Relaxed structures from a DFT study of Ruddlesden-Popper Sr3Zr2O7; (001) film at -2% biaxial strain

They can include metastable forms, forms that only their symmetry keeps from distorting, and reference structures, such as a clean host or a free molecule. Many lattices were held, and may come from another functional. Learned potentials proposed many of the starting structures, and made any amorphous part.

A crystal, started in the Ruddlesden–Popper n = 2 structure (Sr3Zr2O7), loosely relaxed in PBEsol while clamped as a (001) film:
{"group": "C2/c", "cell": {"a": 21.298, "b": 5.686, "c": 5.686, "beta": 90.51}, "sites": [["O", "4e", 0, 0.2926, 0.75], ["O", "8f", 0.0899, 0.056, 0.0564], ["O", "8f", 0.1047, 0.443, 0.4437], ["O", "8f", 0.1965, 0.2083, 0.767], ["Sr", "4e", 0, 0.2574, 0.25], ["Sr", "8f", 0.1894, 0.2383, 0.2349], ["Zr", "8f", 0.0986, 0.2499, 0.7484]]}

A crystal, started in the Ruddlesden–Popper n = 2 structure (Sr3Zr2O7), relaxed in PBEsol while clamped as a (001) film:
{"group": "Cmc2_1", "cell": {"a": 21.204, "b": 5.686, "c": 5.686}, "sites": [["O", "4a", 0, 0.1906, 0.9827], ["O", "8b", 0.0863, 0.449, 0.2997], ["O", "8b", 0.1086, 0.0524, 0.696], ["O", "8b", 0.1966, 0.3025, 0.0151], ["Sr", "4a", 0, 0.2503, 0.5269], ["Sr", "8b", 0.1898, 0.2595, 0.4717], ["Zr", "8b", 0.0986, 0.2491, 0.998]]}

A crystal, started in the Ruddlesden–Popper n = 2 structure (Sr3Zr2O7), relaxed in r2SCAN+rVV10 while clamped as a (001) film:
{"group": "Cmc2_1", "cell": {"a": 21.336, "b": 5.693, "c": 5.693}, "sites": [["O", "4a", 0, 0.1965, 0.985], ["O", "8b", 0.0874, 0.4484, 0.3002], ["O", "8b", 0.1071, 0.0531, 0.6953], ["O", "8b", 0.1965, 0.2962, 0.0115], ["Sr", "4a", 0, 0.2499, 0.5236], ["Sr", "8b", 0.1898, 0.2586, 0.4758], ["Zr", "8b", 0.0985, 0.2491, 0.9982]]}

A crystal, started in the Ruddlesden–Popper n = 2 structure (Sr3Zr2O7), relaxed in LDA while clamped as a (001) film:
{"group": "Cmc2_1", "cell": {"a": 21.028, "b": 5.638, "c": 5.638}, "sites": [["O", "4a", 0, 0.1886, 0.9823], ["O", "8b", 0.0859, 0.4475, 0.3013], ["O", "8b", 0.1088, 0.0547, 0.6939], ["O", "8b", 0.1967, 0.3035, 0.0158], ["Sr", "4a", 0, 0.2508, 0.5291], ["Sr", "8b", 0.19, 0.2594, 0.4705], ["Zr", "8b", 0.0986, 0.249, 0.9982]]}
